Relaxed structures from a DFT study of these cases:
- W (Im-3m)
- pseudomorphic W on Au(100)

They can include metastable forms and reference structures, such as a clean host or a free molecule. Learned potentials proposed many of the starting structures, and made any amorphous part.

Whole layers (Au9W), relaxed in r2SCAN+rVV10 with the first 2 atoms held:
10
Lattice="2.8996 0 0 0 2.8996 0 0 0 38.4" pbc="T T F"
Au 0 0 2
Au 1.45 1.45 4.05
Au 0 0 6.101
Au 1.45 1.45 8.158
Au 0 0 10.212
Au 1.45 1.45 12.27
Au 0 0 14.321
Au 1.45 1.45 16.386
Au 0 0 18.487
W 1.45 1.45 20.374

Whole layers (Au9W), relaxed in PBEsol with the first 2 atoms held:
10
Lattice="2.8872 0 0 0 2.8872 0 0 0 38.236" pbc="T T F"
Au 0 0 1.991
Au 1.444 1.444 4.033
Au 0 0 6.072
Au 1.444 1.444 8.116
Au 0 0 10.16
Au 1.444 1.444 12.207
Au 0 0 14.247
Au 1.444 1.444 16.301
Au 0 0 18.392
W 1.444 1.444 20.272

Whole layers (Au9W), relaxed in rev-vdW-DF2 with the first 2 atoms held:
10
Lattice="2.9225 0 0 0 2.9225 0 0 0 38.7026" pbc="T T F"
Au 0 0 2.016
Au 1.461 1.461 4.082
Au 0 0 6.146
Au 1.461 1.461 8.217
Au 0 0 10.287
Au 1.461 1.461 12.36
Au 0 0 14.425
Au 1.461 1.461 16.506
Au 0 0 18.623
W 1.461 1.461 20.51

Whole layers (Au9W), relaxed in RPBE with the first 2 atoms held:
10
Lattice="2.9686 0 0 0 2.9686 0 0 0 39.3132" pbc="T T F"
Au 0 0 2.048
Au 1.484 1.484 4.147
Au 0 0 6.242
Au 1.484 1.484 8.346
Au 0 0 10.448
Au 1.484 1.484 12.554
Au 0 0 14.652
Au 1.484 1.484 16.767
Au 0 0 18.921
W 1.484 1.484 20.796

Whole layers (Au9W2), relaxed in r2SCAN+rVV10 with the first 2 atoms held:
11
Lattice="2.8996 0 0 0 2.8996 0 0 0 38.4" pbc="T T F"
Au 0 0 2
Au 1.45 1.45 4.05
Au 0 0 6.1
Au 1.45 1.45 8.152
Au 0 0 10.206
Au 1.45 1.45 12.26
Au 0 0 14.311
Au 1.45 1.45 16.375
Au 0 0 18.459
W 1.45 1.45 20.433
W 0 0 22.374

Whole layers (Au9W2), relaxed in r2SCAN+rVV10 with the first 2 atoms held:
11
Lattice="2.8996 0 0 0 2.8996 0 0 0 38.4" pbc="T T F"
Au 0 0 2
Au 1.45 1.45 4.05
Au 2.899 0.002 6.101
Au 1.448 1.453 8.155
Au 2.896 0.005 10.211
Au 1.446 1.456 12.265
Au 2.896 0.008 14.318
Au 1.443 1.459 16.38
Au 2.878 0.01 18.47
W 1.328 1.46 20.512
W 0.4 0.01 22.253

Whole layers (Au9W2), relaxed in r2SCAN+rVV10 with the first 2 atoms held:
11
Lattice="2.8996 0 0 0 2.8996 0 0 0 38.4" pbc="T T F"
Au 0 0 2
Au 1.45 1.45 4.05
Au 0 2.899 6.1
Au 1.45 1.449 8.152
Au 2.899 2.898 10.206
Au 1.449 1.447 12.259
Au 0 2.897 14.31
Au 1.45 1.447 16.373
Au 0 2.896 18.465
W 1.376 1.373 20.438
W 0.37 0.367 22.374

Whole layers (Au9W2), relaxed in PBEsol with the first 2 atoms held:
11
Lattice="2.8872 0 0 0 2.8872 0 0 0 38.236" pbc="T T F"
Au 0 0 1.991
Au 1.444 1.444 4.033
Au 2.887 2.886 6.073
Au 1.443 1.441 8.115
Au 2.886 2.883 10.161
Au 1.442 1.438 12.205
Au 2.886 2.881 14.248
Au 1.439 1.437 16.3
Au 2.87 2.88 18.382
W 1.329 1.438 20.417
W 0.384 2.881 22.159

Whole layers (Au9W2), relaxed in rev-vdW-DF2 with the first 2 atoms held:
11
Lattice="2.9225 0 0 0 2.9225 0 0 0 38.7026" pbc="T T F"
Au 0 0 2.016
Au 1.461 1.461 4.082
Au 2.92 0.001 6.147
Au 1.456 1.462 8.216
Au 2.915 0.002 10.286
Au 1.451 1.464 12.356
Au 2.91 0.003 14.424
Au 1.443 1.465 16.502
Au 2.886 0.004 18.611
W 1.313 1.466 20.664
W 0.359 0.004 22.39

Whole layers (Au9W2), relaxed in RPBE with the first 2 atoms held:
11
Lattice="2.9686 0 0 0 2.9686 0 0 0 39.3132" pbc="T T F"
Au 0 0 2.048
Au 1.484 1.484 4.147
Au 2.965 0 6.244
Au 1.477 1.485 8.347
Au 2.957 0.001 10.451
Au 1.468 1.486 12.554
Au 2.949 0.002 14.655
Au 1.457 1.486 16.768
Au 2.917 0.002 18.912
W 1.307 1.486 20.99
W 0.329 0.002 22.696

Whole layers (Au9W3), relaxed in r2SCAN+rVV10 with the first 2 atoms held:
12
Lattice="2.8996 0 0 0 2.8996 0 0 0 38.4" pbc="T T F"
Au 0 0 2
Au 1.45 1.45 4.05
Au 0 0 6.101
Au 1.45 1.45 8.155
Au 2.899 2.899 10.21
Au 1.449 1.449 12.264
Au 2.898 2.898 14.317
Au 1.448 1.448 16.378
Au 2.898 2.898 18.462
W 1.448 1.448 20.444
W 2.898 2.898 22.373
W 1.448 1.448 24.047

Whole layers (Au9W3), relaxed in PBEsol with the first 2 atoms held:
12
Lattice="2.8872 0 0 0 2.8872 0 0 0 38.236" pbc="T T F"
Au 0 0 1.991
Au 1.444 1.444 4.033
Au 2.886 2.883 6.072
Au 1.442 1.435 8.114
Au 2.885 2.875 10.158
Au 1.44 1.429 12.202
Au 2.884 2.871 14.244
Au 1.44 1.428 16.295
Au 2.884 2.874 18.374
W 1.443 1.432 20.341
W 0.034 2.877 22.309
W 1.682 1.437 24.021

Whole layers (Au9W3), relaxed in rev-vdW-DF2 with the first 2 atoms held:
12
Lattice="2.9225 0 0 0 2.9225 0 0 0 38.7026" pbc="T T F"
Au 0 0 2.016
Au 1.461 1.461 4.082
Au 2.918 2.922 6.147
Au 1.451 1.46 8.216
Au 2.908 2.92 10.287
Au 1.442 1.458 12.356
Au 2.898 2.918 14.425
Au 1.431 1.454 16.502
Au 2.887 2.913 18.604
W 1.426 1.452 20.588
W 2.907 0.009 22.523
W 1.565 1.543 24.194

Whole layers (Au9W3), relaxed in RPBE with the first 2 atoms held:
12
Lattice="2.9686 0 0 0 2.9686 0 0 0 39.3132" pbc="T T F"
Au 0 0 2.048
Au 1.484 1.484 4.147
Au 2.967 2.966 6.244
Au 1.481 1.48 8.346
Au 2.963 2.961 10.451
Au 1.477 1.475 12.553
Au 2.959 2.956 14.654
Au 1.473 1.47 16.765
Au 2.955 2.953 18.901
W 1.47 1.468 20.904
W 2.953 2.94 22.786
W 1.465 1.392 24.413

Whole layers (Au9W3), relaxed in r2SCAN+rVV10 with the first 2 atoms held:
12
Lattice="2.8996 0 0 0 2.8996 0 0 0 38.4" pbc="T T F"
Au 0 0 2
Au 1.45 1.45 4.05
Au 2.897 0.002 6.101
Au 1.445 1.454 8.154
Au 2.892 0.005 10.208
Au 1.44 1.457 12.261
Au 2.887 0.009 14.313
Au 1.437 1.46 16.374
Au 2.893 0.011 18.46
W 1.421 1.462 20.426
W 0.221 0.012 22.41
W 2.029 1.462 24.179

Whole layers (Au9W3), relaxed in r2SCAN+rVV10 with the first 2 atoms held:
12
Lattice="2.8996 0 0 0 2.8996 0 0 0 38.4" pbc="T T F"
Au 0 0 2
Au 1.45 1.45 4.05
Au 0 0.001 6.101
Au 1.45 1.452 8.154
Au 0 0.003 10.208
Au 1.45 1.454 12.26
Au 2.899 0.005 14.312
Au 1.448 1.455 16.373
Au 2.897 2.897 18.459
W 1.447 1.469 20.424
W 2.896 2.669 22.408
W 1.445 0.86 24.178

Whole layers (Au9W), relaxed in r2SCAN+rVV10 with the first 2 atoms held:
10
Lattice="2.8996 0 0 0 2.8996 0 0 0 38.4" pbc="T T F"
Au 0 0 2
Au 1.45 1.45 4.05
Au 0 0 6.097
Au 1.45 1.45 8.152
Au 0 0 10.205
Au 1.45 1.45 12.255
Au 0 0 14.319
Au 1.45 1.45 16.398
W 0 0 18.335
Au 1.45 1.45 20.189

Whole layers (Au9W), relaxed in PBEsol with the first 2 atoms held:
10
Lattice="2.8872 0 0 0 2.8872 0 0 0 38.236" pbc="T T F"
Au 0 0 1.991
Au 1.444 1.444 4.033
Au 0 0 6.07
Au 1.444 1.444 8.114
Au 0 0 10.158
Au 1.444 1.444 12.199
Au 0 0 14.252
Au 1.444 1.444 16.326
W 0 0 18.256
Au 1.444 1.444 20.107

Whole layers (Au9W), relaxed in rev-vdW-DF2 with the first 2 atoms held:
10
Lattice="2.9225 0 0 0 2.9225 0 0 0 38.7026" pbc="T T F"
Au 0 0 2.016
Au 1.461 1.461 4.082
Au 0 0 6.146
Au 1.461 1.461 8.218
Au 0 0 10.288
Au 1.461 1.461 12.356
Au 0 0 14.438
Au 1.461 1.461 16.536
W 0 0 18.472
Au 1.461 1.461 20.331

Whole layers (Au9W), relaxed in RPBE with the first 2 atoms held:
10
Lattice="2.9686 0 0 0 2.9686 0 0 0 39.3132" pbc="T T F"
Au 0 0 2.048
Au 1.484 1.484 4.147
Au 0 0 6.243
Au 1.484 1.484 8.35
Au 0 0 10.454
Au 1.484 1.484 12.555
Au 0 0 14.675
Au 1.484 1.484 16.81
W 0 0 18.754
Au 1.484 1.484 20.612
